Relaxed structures from a DFT study of the reaction Si-N + H2O → Si-OH + H-N of one molecule with one Si-N bond in amorphous SiOCN with 11% H (modelled as Si40O40N18C10H14)

They can include metastable forms, forms that only their symmetry keeps from distorting, and reference structures, such as a clean host or a free molecule. Many lattices were held, and may come from another functional. Learned potentials proposed many of the starting structures, and made any amorphous part.

A cell of the film with the gas or its products, at a minimum along the reaction's path (10 C, 16 H, 18 N, 41 O and 40 Si atoms), relaxed in r2SCAN+rVV10:
125
Lattice="11.2097 -0.1051 0.1623 -0.1026 11.5566 -0.0833 0.1609 -0.0828 11.475" pbc="T T T"
Si 4.48 4.317 0.176
Si 5.148 7.034 0.202
C 6.055 0.539 0.29
O 10.252 9.044 0.456
Si 3.408 9.217 0.516
Si 0.521 9.811 0.45
O 11.063 1.136 0.566
Si 8.219 7.201 0.614
N 1.795 8.661 0.613
C 6.697 6.143 0.751
Si 7.808 0.172 0.883
Si 4.301 0.501 0.986
O 4.463 8.147 1.151
O 8.558 1.567 1.279
H 1.585 3.556 1.251
H 1.605 8.092 1.44
O 3.752 10.566 1.378
H 9.807 3.851 1.535
Si 10.122 1.654 1.772
N 4.88 4.229 1.932
N 10.499 3.272 2.002
O 0.514 10.393 1.994
O 8.84 7.229 2.076
O 7.752 10.805 2.148
O 4.128 1.648 2.196
O 1.7 3.798 2.188
H 2.421 4.443 2.324
Si 6.21 5.336 2.317
N 7.713 4.649 2.846
Si 4.567 2.971 3.138
Si 8.847 5.974 3.098
N 10.459 0.721 3.168
Si 0.102 4.174 3.159
O 10.323 5.402 3.187
O 5.834 6.437 3.485
Si 10.879 10.707 3.473
O 6.884 8.89 3.629
Si 7.92 10.136 3.612
O 6.037 2.766 3.831
N 9.569 9.612 3.889
O 8.514 2.128 3.988
Si 7.523 3.393 4.014
O 1.181 5.136 4.007
H 0.839 8.003 4.03
Si 6.714 7.481 4.408
Si 9.995 1.692 4.483
O 11.016 2.961 4.547
H 2.454 2.92 4.59
C 8.466 6.86 4.605
O 0.583 10.952 4.715
C 3.478 3.277 4.78
C 0.295 7.739 4.949
O 7.477 11.078 4.888
Si 9.706 8.224 4.967
Si 0.608 5.926 5.32
H 3.928 2.459 5.375
N 7.887 4.075 5.531
H 0.732 8.372 5.735
Si 8.722 5.558 5.816
O 5.899 7.777 5.776
N 9.859 0.692 5.881
O 4.094 5.975 6.039
Si 0.114 0.009 6.219
Si 3.18 4.628 6.218
N 10.369 5.232 6.225
Si 8.261 0.229 6.275
O 1.736 5.414 6.392
O 9.145 8.663 6.447
O 7.426 1.586 6.642
Si 4.848 7.173 6.846
O 0.888 1.274 6.87
Si 7.786 3.144 6.961
O 7.939 6.132 7.086
O 0.063 10.427 7.312
O 8.279 10.828 7.503
O 4.129 8.428 7.59
H 3.263 11.323 7.638
O 3.352 3.835 7.68
Si 10.519 4.47 7.751
H 1.584 7.631 7.843
Si 8.615 9.26 7.845
N 9.202 3.378 7.925
O 0.567 3.634 8.01
N 6.575 3.865 7.953
Si 6.891 5.545 8.15
O 5.504 6.338 8.052
Si 0.628 2.037 8.302
O 7.178 8.746 8.467
N 3.158 10.86 8.533
C 1.638 8.311 8.7
Si 0.289 9.566 8.74
Si 3.277 9.173 8.787
O 10.566 5.697 8.853
O 4.789 2.089 9.034
Si 3.339 2.891 9.033
N 2.08 1.712 9.119
C 9.801 8.684 9.19
Si 6.186 2.859 9.284
N 10.425 1.514 9.463
O 7.53 1.905 9.457
Si 9.034 2.596 9.477
C 7.758 6.176 9.586
Si 9.547 6.723 9.577
H 1.482 7.699 9.601
Si 7.032 7.851 9.81
Si 2.473 0.198 9.876
C 0.751 10.754 10.228
O 5.509 7.69 10.254
O 3.714 9.359 10.382
Si 10.649 0.322 10.714
N 6.045 3.867 10.672
H 6.11 -0.05 10.79
C 3.147 3.554 10.806
N 8.849 3.777 10.765
H 2.412 4.371 10.825
Si 9.264 9.394 10.837
H 9.71 4.301 10.935
Si 7.45 4.87 10.879
N 9.018 11.077 11.02
O 3.386 0.632 11.202
H 2.701 2.661 11.245
O 9.687 6.51 11.225
N 7.856 8.515 11.229
H 6.358 1.514 11.495
O 4.203 5.802 11.481

A cell of the film after the reaction (10 C, 16 H, 18 N, 41 O and 40 Si atoms), relaxed in r2SCAN+rVV10:
125
Lattice="11.2097 -0.1051 0.1623 -0.1026 11.5566 -0.0833 0.1609 -0.0828 11.475" pbc="T T T"
O 4.074 5.896 0.026
Si 4.485 4.319 0.179
Si 5.178 7.039 0.213
C 6.04 0.471 0.27
O 10.278 9.043 0.458
Si 3.429 9.216 0.527
Si 0.549 9.805 0.454
O 11.03 1.174 0.566
Si 8.249 7.203 0.618
N 1.816 8.654 0.611
C 6.734 6.146 0.752
Si 7.781 0.103 0.862
Si 4.299 0.499 1
H 10.82 3.547 1.06
O 4.504 8.164 1.159
O 8.493 1.511 1.294
H 1.619 8.042 1.405
O 3.738 10.568 1.398
Si 10.048 1.557 1.775
N 10.338 3.274 1.92
H 9.413 3.721 1.894
N 4.935 4.22 1.924
O 1.483 3.871 2.046
O 0.534 10.403 1.993
O 8.867 7.245 2.081
O 7.77 10.742 2.131
O 4.168 1.644 2.21
H 2.275 4.371 2.29
Si 6.256 5.325 2.309
N 7.779 4.646 2.836
Si 4.584 2.988 3.136
Si 0.254 4.221 3.113
O 10.402 5.396 3.086
Si 8.926 5.979 3.089
N 10.449 0.7 3.175
O 5.893 6.408 3.498
Si 10.906 10.695 3.481
Si 7.952 10.115 3.612
O 6.92 8.871 3.656
O 6.058 2.793 3.849
O 8.569 2.17 3.928
N 9.603 9.6 3.898
Si 7.544 3.41 4.022
O 1.223 5.188 4.074
H 0.899 8.02 4.102
Si 6.763 7.454 4.421
Si 10.031 1.715 4.478
H 2.449 2.975 4.537
O 11.034 2.989 4.457
C 8.53 6.843 4.605
O 0.608 10.968 4.716
C 3.478 3.29 4.766
O 7.521 11.092 4.866
C 0.332 7.762 5.008
Si 9.746 8.221 4.985
H 3.882 2.441 5.351
Si 0.65 5.948 5.38
N 7.927 4.07 5.537
Si 8.764 5.551 5.826
O 5.946 7.752 5.788
H 0.743 8.403 5.801
N 9.889 0.724 5.879
O 4.123 5.971 6.04
Si 0.142 0.028 6.22
Si 3.2 4.628 6.228
N 10.402 5.229 6.245
Si 8.292 0.237 6.264
O 9.153 8.66 6.45
O 1.769 5.435 6.461
O 7.451 1.589 6.627
O 0.915 1.295 6.864
Si 4.874 7.165 6.851
Si 7.809 3.144 6.966
O 7.955 6.13 7.077
O 0.083 10.448 7.316
O 8.311 10.834 7.49
O 4.157 8.427 7.593
O 3.382 3.816 7.675
H 3.3 11.33 7.654
Si 10.547 4.468 7.767
Si 8.637 9.266 7.847
N 9.226 3.377 7.93
H 1.61 7.638 7.852
O 0.591 3.634 8.033
N 6.599 3.863 7.954
Si 6.914 5.544 8.15
O 5.525 6.334 8.063
Si 0.658 2.038 8.309
O 7.201 8.758 8.475
N 3.183 10.861 8.544
C 1.664 8.321 8.706
Si 0.316 9.577 8.741
Si 3.308 9.174 8.794
O 10.593 5.694 8.868
O 4.813 2.082 9.036
Si 3.362 2.894 9.047
N 2.103 1.707 9.122
C 9.83 8.686 9.185
Si 6.202 2.861 9.289
N 10.444 1.51 9.459
O 7.55 1.904 9.459
Si 9.052 2.594 9.476
C 7.787 6.178 9.582
Si 9.574 6.726 9.579
H 1.503 7.712 9.608
Si 7.056 7.851 9.811
Si 2.497 0.204 9.886
C 0.77 10.763 10.24
O 5.538 7.691 10.262
O 3.742 9.358 10.391
Si 10.662 0.321 10.708
N 6.064 3.873 10.671
H 5.959 11.405 10.71
C 3.166 3.572 10.792
N 8.87 3.778 10.764
H 2.464 4.413 10.827
Si 9.296 9.385 10.833
H 9.714 4.341 10.889
Si 7.464 4.873 10.875
N 9.034 11.066 11.015
O 3.397 0.633 11.213
O 9.717 6.513 11.226
N 7.885 8.514 11.228
H 2.669 2.745 11.294
H 6.365 1.431 11.431

A cell of the film with the gas or its products, at a minimum along the reaction's path (10 C, 16 H, 18 N, 41 O and 40 Si atoms), relaxed in r2SCAN+rVV10:
125
Lattice="11.6475 0.0188 0.1176 0.0186 11.5256 -0.0268 0.1177 -0.0266 11.4698" pbc="T T T"
H 6.204 3.094 0.401
O 0.113 4.11 0.352
Si 7.399 5.038 0.447
N 4.048 5.785 0.409
Si 5.201 7.085 0.626
C 9.279 5.108 0.771
O 11.572 6.912 0.769
Si 8.014 7.801 0.801
O 7.404 9.291 0.773
O 0.047 0.765 0.886
Si 10.306 3.565 0.976
N 6.811 6.567 1.038
H 3.666 8.886 1.03
Si 8.075 10.779 0.967
N 6.566 3.671 1.169
Si 11.202 10.774 1.257
C 4.388 8.372 1.672
O 1.768 5.232 1.85
N 9.61 10.464 1.832
Si 3.386 5.111 1.86
H 5.105 9.137 1.976
O 7.182 0.068 2.087
Si 0.696 6.47 2.062
O 3.983 3.631 2.165
N 9.027 7.647 2.163
O 0.659 10.212 2.16
Si 9.363 5.984 2.425
Si 5.562 3.331 2.556
H 11.303 2.208 2.767
C 10.556 3.011 2.798
N 1.669 7.739 2.819
Si 9.494 9.111 2.924
O 5.623 1.801 3.106
O 3.833 6.069 3.087
Si 3.428 7.658 3.067
H 9.628 2.547 3.168
O 8.275 5.152 3.312
C 10.952 5.98 3.303
Si 0.823 9.15 3.35
Si 6.37 0.378 3.461
O 5.351 10.636 3.668
O 5.905 4.345 3.789
N 10.863 8.773 3.909
O 8.25 9.319 3.955
Si 11.05 4.329 4.086
H 1.76 4.072 4.325
Si 7.014 5.381 4.304
O 6.679 6.984 4.303
O 1.598 9.927 4.524
N 3.884 8.304 4.579
H 8.452 0.334 4.747
Si 10.653 7.239 4.664
N 0.909 4.234 4.864
Si 7.695 8.134 4.942
Si 4.935 9.662 4.922
C 7.409 0.549 5.022
H 7.385 1.597 5.357
O 10.044 4.463 5.396
N 9.096 7.118 5.452
O 0.159 6.894 5.629
O 7.49 4.996 5.829
O 2.607 6.089 5.866
C 6.55 9.218 5.949
Si 1.075 5.584 5.956
Si 2.241 10.129 5.98
N 3.915 10.557 5.984
Si 3.341 7.521 6.063
H 0.708 2.345 6.16
Si 9.02 5.47 6.179
Si 7.032 11.03 6.508
O 1.382 11.299 6.711
O 4.724 7.179 6.803
N 2.323 8.639 6.912
O 0.383 1.998 7.013
O 5.735 0.206 7.344
Si 5.917 8.162 7.311
H 3.767 1.939 7.509
O 0.611 5.179 7.453
H 0.304 2.779 7.607
Si 4.495 10.726 7.61
O 8.146 11.068 7.679
N 9.495 5.276 7.819
H 2.505 3.115 7.864
Si 1.697 0.684 8.104
O 6.837 7.054 8.134
C 2.921 2.149 8.181
N 5.258 9.322 8.353
H 8.865 5.751 8.472
Si 11.012 5.016 8.601
Si 2.269 9.15 8.562
C 3.025 10.891 8.716
O 9.436 1.452 8.935
O 0.708 9.252 8.949
O 4.653 5.729 9.105
Si 8.813 11.457 9.098
O 9.948 10.304 9.19
N 11.503 3.5 9.359
Si 6.158 6.325 9.444
C 0.39 0.613 9.548
H 7.263 4.287 9.633
O 3.132 8.234 9.624
Si 10.695 2.004 9.8
O 11.03 6.061 9.848
Si 4.693 8.767 9.85
Si 11.441 10.398 9.77
Si 3.509 2.311 9.938
O 2.189 4.944 10.098
N 7.144 5.129 10.198
O 4.414 3.571 10.334
Si 3.815 5.082 10.338
O 4.437 1.069 10.433
Si 3.662 11.179 10.409
Si 1.102 3.789 10.499
N 5.706 7.603 10.503
H 6.873 11.186 10.62
C 7.884 0.04 10.777
N 2.047 2.411 10.905
O 4.683 10.031 10.88
H 7.766 1.115 10.966
O 9.203 7.525 11.034
Si 1.269 0.901 11.153
O 10.061 2.365 11.313
Si 10.398 6.405 11.3
O 11.418 9.958 11.328
O 2.436 11.316 11.463

A cell of the film with the gas or its products, at a minimum along the reaction's path (10 C, 16 H, 18 N, 41 O and 40 Si atoms), relaxed in r2SCAN+rVV10:
125
Lattice="11.6475 0.0188 0.1176 0.0186 11.5256 -0.0268 0.1177 -0.0266 11.4698" pbc="T T T"
O 2.371 11.362 0.03
H 6.232 3.085 0.41
O 0.144 4.107 0.403
N 4.086 5.778 0.416
Si 7.424 5.036 0.452
Si 5.234 7.081 0.64
C 9.302 5.1 0.768
O 11.594 6.91 0.765
Si 8.043 7.803 0.795
O 7.44 9.297 0.762
O 0.082 0.768 0.915
Si 10.326 3.549 0.974
N 6.843 6.565 1.049
H 3.688 8.879 1.032
Si 8.103 10.786 0.975
N 6.588 3.669 1.176
Si 11.228 10.782 1.294
C 4.411 8.372 1.679
Si 3.413 5.118 1.87
O 1.798 5.253 1.855
N 9.63 10.476 1.854
H 5.125 9.143 1.98
O 7.192 0.06 2.093
Si 0.715 6.481 2.064
O 4.005 3.636 2.176
N 9.052 7.653 2.159
O 0.683 10.233 2.205
Si 9.383 5.986 2.419
Si 5.584 3.334 2.564
H 11.298 2.195 2.79
C 10.56 3.007 2.803
N 1.686 7.752 2.833
Si 9.51 9.112 2.933
O 5.649 1.804 3.115
O 3.861 6.079 3.095
Si 3.446 7.666 3.077
H 9.628 2.562 3.186
O 8.294 5.162 3.312
C 10.969 5.988 3.301
Si 0.837 9.156 3.384
Si 6.391 0.381 3.472
O 5.36 10.652 3.691
O 5.929 4.346 3.796
N 10.874 8.775 3.922
O 8.261 9.314 3.961
Si 11.067 4.335 4.073
Si 7.038 5.383 4.311
O 6.694 6.985 4.316
H 1.774 4.003 4.381
N 3.896 8.32 4.589
O 1.59 9.924 4.579
Si 10.667 7.238 4.67
H 8.48 0.339 4.754
N 0.914 4.252 4.868
Si 4.943 9.675 4.94
C 7.437 0.55 5.032
Si 7.71 8.133 4.953
H 7.406 1.599 5.365
O 10.051 4.458 5.38
N 9.113 7.116 5.464
O 0.177 6.899 5.631
O 7.512 4.993 5.836
O 2.63 6.102 5.855
Si 1.1 5.594 5.961
C 6.568 9.223 5.961
Si 2.24 10.141 6.028
N 3.92 10.562 6.015
H 0.259 2.761 6.069
Si 3.36 7.531 6.072
Si 9.043 5.464 6.189
Si 7.064 11.028 6.521
O 11.462 2.085 6.712
H 10.523 2.314 6.697
O 4.745 7.188 6.809
O 1.381 11.311 6.782
N 2.345 8.638 6.947
Si 5.942 8.16 7.321
O 5.765 0.203 7.358
H 3.592 2.027 7.417
O 0.661 5.204 7.463
Si 4.531 10.718 7.629
O 8.183 11.071 7.691
N 9.535 5.224 7.817
H 2.216 3.039 7.913
O 6.861 7.052 8.141
Si 1.764 0.57 8.218
C 2.797 2.144 8.169
N 5.292 9.318 8.372
H 8.903 5.668 8.489
Si 11.068 4.978 8.6
Si 2.305 9.115 8.604
C 3.076 10.852 8.762
O 9.505 1.443 8.913
O 0.747 9.231 9.001
O 4.666 5.764 9.117
Si 8.861 11.46 9.107
O 9.981 10.291 9.216
N 11.549 3.509 9.404
Si 6.183 6.331 9.455
C 0.427 0.582 9.583
H 7.252 4.275 9.644
O 3.181 8.228 9.673
Si 10.767 2.011 9.775
O 11.051 6.052 9.836
Si 11.467 10.374 9.814
Si 3.488 2.328 9.904
Si 4.743 8.777 9.879
O 2.201 4.965 10.137
N 7.156 5.124 10.204
O 4.414 3.582 10.268
Si 3.829 5.097 10.34
O 4.447 1.096 10.38
Si 3.711 11.191 10.443
Si 1.115 3.803 10.533
N 5.754 7.61 10.523
H 6.913 11.239 10.625
C 7.933 0.065 10.788
N 2.068 2.42 10.925
O 4.747 10.053 10.902
H 7.847 1.142 10.98
O 9.228 7.517 11.029
Si 1.305 0.908 11.189
O 10.111 2.346 11.302
Si 10.425 6.394 11.289
O 11.448 9.948 11.374

A cell of the film after the reaction (10 C, 16 H, 18 N, 41 O and 40 Si atoms), relaxed in r2SCAN+rVV10:
125
Lattice="11.6475 0.0188 0.1176 0.0186 11.5256 -0.0268 0.1177 -0.0266 11.4698" pbc="T T T"
H 6.364 3.004 0.433
O 0.158 4.187 0.36
Si 7.445 5.031 0.439
N 4.161 5.756 0.417
Si 5.261 7.086 0.629
C 9.313 5.137 0.74
O 11.597 6.959 0.742
Si 10.327 3.583 0.838
Si 8.035 7.782 0.846
O 11.611 0.82 0.9
O 7.356 9.236 0.94
H 3.678 8.842 0.996
Si 8.04 10.728 1.008
N 6.848 6.544 1.05
N 6.63 3.658 1.177
Si 11.211 10.791 1.217
C 4.414 8.369 1.652
O 1.833 5.288 1.79
N 9.625 10.435 1.778
Si 3.444 5.124 1.86
H 5.106 9.162 1.939
Si 0.733 6.5 2.025
O 7.239 0.096 2.133
O 4.024 3.638 2.171
N 9.066 7.63 2.182
O 0.666 10.302 2.163
Si 9.412 5.967 2.407
Si 5.607 3.339 2.556
H 11.316 2.209 2.679
C 10.572 3.015 2.696
N 1.699 7.786 2.781
Si 9.527 9.11 2.905
Si 3.452 7.675 3.048
O 5.671 1.818 3.135
H 9.644 2.555 3.075
O 3.861 6.087 3.09
O 8.318 5.142 3.291
C 11.002 5.985 3.264
Si 0.853 9.199 3.318
Si 6.413 0.398 3.497
O 5.383 10.661 3.67
O 5.94 4.364 3.78
N 10.903 8.794 3.877
O 8.285 9.341 3.939
Si 11.093 4.322 4.029
Si 7.063 5.388 4.285
O 6.719 6.989 4.269
H 1.805 3.955 4.361
O 1.627 9.97 4.502
Si 10.698 7.25 4.615
N 3.911 8.331 4.553
H 8.495 0.352 4.773
N 0.943 4.266 4.802
Si 7.73 8.14 4.908
Si 4.962 9.674 4.908
C 7.453 0.542 5.07
O 10.074 4.474 5.337
H 7.405 1.583 5.426
N 9.139 7.137 5.404
O 0.205 6.913 5.576
O 7.543 5.016 5.813
O 2.657 6.108 5.793
Si 1.127 5.6 5.882
C 6.562 9.202 5.92
Si 3.371 7.537 6.024
Si 2.263 10.168 5.958
N 3.946 10.572 5.983
Si 9.081 5.494 6.133
Si 7.071 10.968 6.523
O 1.403 11.373 6.684
O 4.74 7.182 6.79
N 2.341 8.656 6.87
H 9.915 2.082 7.244
Si 5.947 8.149 7.29
O 5.788 0.179 7.361
O 0.713 5.273 7.417
H 3.716 1.899 7.457
Si 4.543 10.701 7.605
O 8.158 10.833 7.708
O 10.588 2.547 7.755
H 2.446 3.045 7.794
N 9.584 5.402 7.773
C 2.883 2.102 8.148
O 6.887 7.06 8.113
Si 1.789 0.549 8.164
N 5.29 9.3 8.349
H 0.741 3.296 8.442
H 9.028 6.011 8.377
Si 11.103 5.112 8.54
Si 2.287 9.094 8.532
C 3.065 10.825 8.71
O 0.727 9.228 8.908
O 4.74 5.721 9.1
O 9.249 1.178 9.17
N 0.158 3.608 9.225
Si 8.718 11.202 9.195
O 9.929 10.126 9.29
C 0.374 0.604 9.426
Si 10.644 2.033 9.398
Si 6.237 6.334 9.438
H 7.451 4.351 9.592
O 3.157 8.175 9.579
Si 11.447 10.361 9.745
O 11.036 6.096 9.833
Si 4.707 8.733 9.837
Si 3.519 2.293 9.913
O 2.31 5 10.171
N 7.216 5.143 10.192
O 4.46 3.534 10.279
Si 3.935 5.07 10.347
O 4.427 1.032 10.393
Si 3.637 11.152 10.413
N 5.757 7.607 10.5
Si 1.233 3.863 10.596
H 6.745 10.804 10.707
C 7.718 11.31 10.765
H 7.477 0.857 10.851
N 2.075 2.411 10.9
O 4.635 9.988 10.883
O 10.14 2.573 11.005
Si 1.202 0.933 11.065
O 9.211 7.578 11.053
Si 10.412 6.451 11.287
O 11.532 9.956 11.312
O 2.37 11.338 11.4

A cell of the film with the gas or its products, at a minimum along the reaction's path (10 C, 16 H, 18 N, 41 O and 40 Si atoms), relaxed in r2SCAN+rVV10:
125
Lattice="11.8071 -0.0246 -0.1788 -0.0242 11.4162 0.0065 -0.1796 0.0069 11.4107" pbc="T T T"
Si 10.077 10.074 -0.095
C 0.772 0.738 0.048
C 2.284 3.426 0.044
Si 5.237 6.134 -0.048
O 5.911 7.661 -0.017
Si 7.737 4.705 0.331
C 3.354 6.52 0.347
Si 9.058 7.497 0.299
Si 10.813 3.874 0.46
H 3.834 10.539 0.514
N 1.569 9.286 0.642
C 4.301 9.563 0.631
O 4.071 1.243 0.762
N 6.132 5.019 1.03
Si 1.314 2.277 1.099
Si 2.986 8.358 1.123
Si 2.675 5.053 1.323
H 5.154 9.668 1.314
C 9.218 4.262 1.367
N 10.88 9.963 1.421
Si 0.721 10.611 1.374
O -0.017 3.05 1.677
H 9.076 3.314 1.905
N 9.227 7.631 1.987
H 9.324 5.052 2.123
H 6.113 7.777 2.079
Si 3.906 1.608 2.328
O 2.346 2.156 2.392
Si 5.436 4.203 2.417
O 3.896 4.714 2.376
H 0.358 5.359 2.378
H 8.375 7.723 2.549
Si 10.498 8.673 2.509
O 5.179 2.575 2.57
C 1.401 5.481 2.663
O 2.763 8.032 2.702
O 1.312 11.035 2.838
O 0.073 7.9 2.91
O 6.376 7.593 2.997
Si 1.48 7.215 3.306
O 3.841 0.381 3.384
H 1.602 4.747 3.454
H 8.43 1.713 3.609
H 5.734 8.052 3.558
N 6.425 4.396 3.773
H 6.735 5.354 3.945
H 9.328 3.172 4.02
O 9.939 9.188 3.95
Si 2.36 11.411 4.078
C 8.646 2.414 4.43
H 1.709 2.252 4.575
O 10.393 0.208 4.884
O 1.616 7.503 4.91
O 2.603 10.022 4.897
Si 7.096 3.32 4.956
C 1.728 1.344 5.193
Si 10.472 10.039 5.207
H 0.669 1.091 5.33
H 8.758 7.494 5.55
Si 1.635 8.962 5.638
Si 9.584 1.409 5.664
O 6.062 2.268 5.673
O 0.17 9.627 5.704
O 7.567 4.366 6.073
H 0.774 6.277 6.157
N 8.122 7.055 6.208
O 10.718 2.19 6.548
O 9.532 9.709 6.484
O 10.003 5.004 6.611
O 8.527 0.672 6.669
Si 8.458 5.467 6.789
Si 2.372 1.884 6.876
N 0.797 5.625 6.931
N 6.851 9.726 6.942
O 3.934 1.512 7.009
O 2.421 3.509 7.055
O 5.611 7.327 7.131
O 2.109 8.657 7.13
Si 5.486 1.916 7.152
O 3.612 5.85 7.249
Si 7.08 8.021 7.165
Si 8.355 10.573 7.211
Si 2.252 5.031 7.574
Si 11.249 5.111 7.643
O 4.093 10.245 7.767
O 6.099 0.603 7.887
Si 11.544 2.079 7.95
N 1.252 1.272 8.102
O 5.848 3.164 8.118
Si 5.672 10.463 8.053
Si 4.631 6.655 8.245
O 8.026 5.334 8.343
Si 2.906 9.299 8.37
N 0.003 3.704 8.716
O 10.715 6.186 8.765
N 7.611 7.865 8.816
O 8.508 10.462 8.826
O 10.701 1.114 8.951
N 2.133 5.252 9.299
C 3.725 7.939 9.292
Si 7.351 6.316 9.443
N 1.796 10.163 9.399
Si 1.664 0.455 9.627
Si 5.874 3.854 9.573
C 5.557 5.676 9.562
Si 7.658 9.342 9.674
N 5.991 9.858 9.66
O 3.117 1.169 9.831
Si 1.029 4.203 10.113
Si 2.463 6.774 10.068
N 0.911 7.526 10.089
Si 11.341 6.512 10.225
O 11.077 9.746 10.191
Si 0.796 9.186 10.44
O 4.754 3.11 10.466
O 7.252 3.69 10.48
Si 4.895 8.841 10.538
Si 10.67 1.197 10.574
O 10.2 2.72 10.829
Si 3.501 2.273 10.95
N 8.026 6.21 11.014
O 9.509 0.22 11.123
N 8.504 9.096 11.126
N -0.142 5.024 11.159
O 10.432 7.331 11.252

A cell of the film with the gas or its products, at a minimum along the reaction's path (10 C, 16 H, 18 N, 41 O and 40 Si atoms), relaxed in r2SCAN+rVV10:
125
Lattice="11.8071 -0.0246 -0.1788 -0.0242 11.4162 0.0065 -0.1796 0.0069 11.4107" pbc="T T T"
Si 5.258 6.18 -0.068
Si 10.087 10.102 -0.132
C 0.781 0.768 0.016
C 2.291 3.456 0.012
Si 7.746 4.738 0.309
C 3.368 6.553 0.319
Si 9.059 7.528 0.262
Si 10.821 3.903 0.431
H 3.889 10.565 0.534
N 1.585 9.316 0.615
C 4.329 9.574 0.62
O 4.063 1.26 0.728
N 6.147 5.065 1.016
Si 1.324 2.307 1.069
Si 3.003 8.385 1.091
C 9.229 4.293 1.341
Si 2.684 5.081 1.287
H 5.186 9.611 1.306
Si 0.733 10.643 1.341
N 10.89 9.993 1.386
O -0.008 3.078 1.648
H 9.087 3.345 1.878
N 9.225 7.669 1.954
H 9.337 5.081 2.099
Si 3.916 1.637 2.294
O 3.898 4.734 2.343
H 0.363 5.384 2.343
O 2.356 2.189 2.362
Si 5.44 4.235 2.392
O 5.195 2.601 2.513
H 8.375 7.79 2.506
Si 10.504 8.709 2.475
C 1.407 5.508 2.627
O 2.773 8.054 2.675
O 1.321 11.068 2.807
O 0.075 7.926 2.878
Si 1.48 7.239 3.273
O 3.849 0.418 3.357
H 1.61 4.774 3.418
H 8.433 1.742 3.58
H 4.583 7.671 3.686
N 6.412 4.418 3.761
O 9.941 9.223 3.913
Si 2.394 0.028 4.04
H 9.331 3.203 3.99
H 6.6 5.393 4.005
O 5.423 7.335 4.04
C 8.65 2.444 4.4
H 1.714 2.282 4.544
O 10.4 0.239 4.854
Si 7.1 3.346 4.931
O 1.626 7.532 4.876
O 2.605 10.051 4.862
H 5.27 7.239 4.995
C 1.734 1.375 5.162
Si 10.474 10.07 5.173
H 0.676 1.12 5.3
H 8.764 7.516 5.52
Si 9.589 1.439 5.635
Si 1.638 8.993 5.605
O 6.073 2.29 5.651
O 0.17 9.651 5.668
O 7.569 4.393 6.05
H 0.777 6.31 6.129
N 8.13 7.08 6.181
O 9.533 9.736 6.448
O 10.724 2.221 6.518
O 8.534 0.7 6.64
O 10.01 5.033 6.585
Si 2.378 1.915 6.845
Si 8.464 5.492 6.764
N 0.803 5.658 6.904
N 6.856 9.754 6.913
O 3.94 1.543 6.981
O 2.426 3.541 7.022
Si 5.492 1.943 7.127
O 5.617 7.342 7.082
Si 7.089 8.051 7.132
O 2.112 8.689 7.095
O 3.619 5.882 7.213
Si 8.358 10.601 7.18
Si 2.258 5.062 7.543
Si 11.256 5.143 7.617
O 4.098 10.273 7.73
O 6.106 0.632 7.859
Si 11.55 2.11 7.92
Si 5.676 10.494 8.022
N 1.257 1.302 8.07
O 5.85 3.189 8.097
Si 4.638 6.68 8.219
O 8.035 5.362 8.318
Si 2.913 9.328 8.336
N 0.01 3.735 8.686
O 10.723 6.219 8.74
N 7.602 7.892 8.785
O 8.517 10.487 8.794
O 10.707 1.146 8.92
N 2.143 5.282 9.268
C 3.733 7.97 9.255
Si 7.352 6.343 9.415
N 1.807 10.192 9.368
C 5.561 5.698 9.534
Si 1.673 0.485 9.595
Si 5.879 3.88 9.552
Si 7.658 9.372 9.641
N 5.995 9.897 9.629
O 3.124 1.204 9.793
Si 2.476 6.804 10.038
Si 1.037 4.233 10.082
N 0.921 7.554 10.065
Si 11.35 6.542 10.202
O 11.09 9.772 10.159
Si 0.81 9.215 10.412
Si 10.679 1.227 10.543
O 4.766 3.134 10.452
O 7.256 3.72 10.461
Si 4.907 8.873 10.508
O 10.207 2.749 10.8
Si 3.506 2.299 10.92
N 8.039 6.236 10.98
O 9.519 0.248 11.089
N -0.133 5.053 11.13
N 8.514 9.125 11.088
O 10.44 7.357 11.235
O 5.761 7.699 11.317
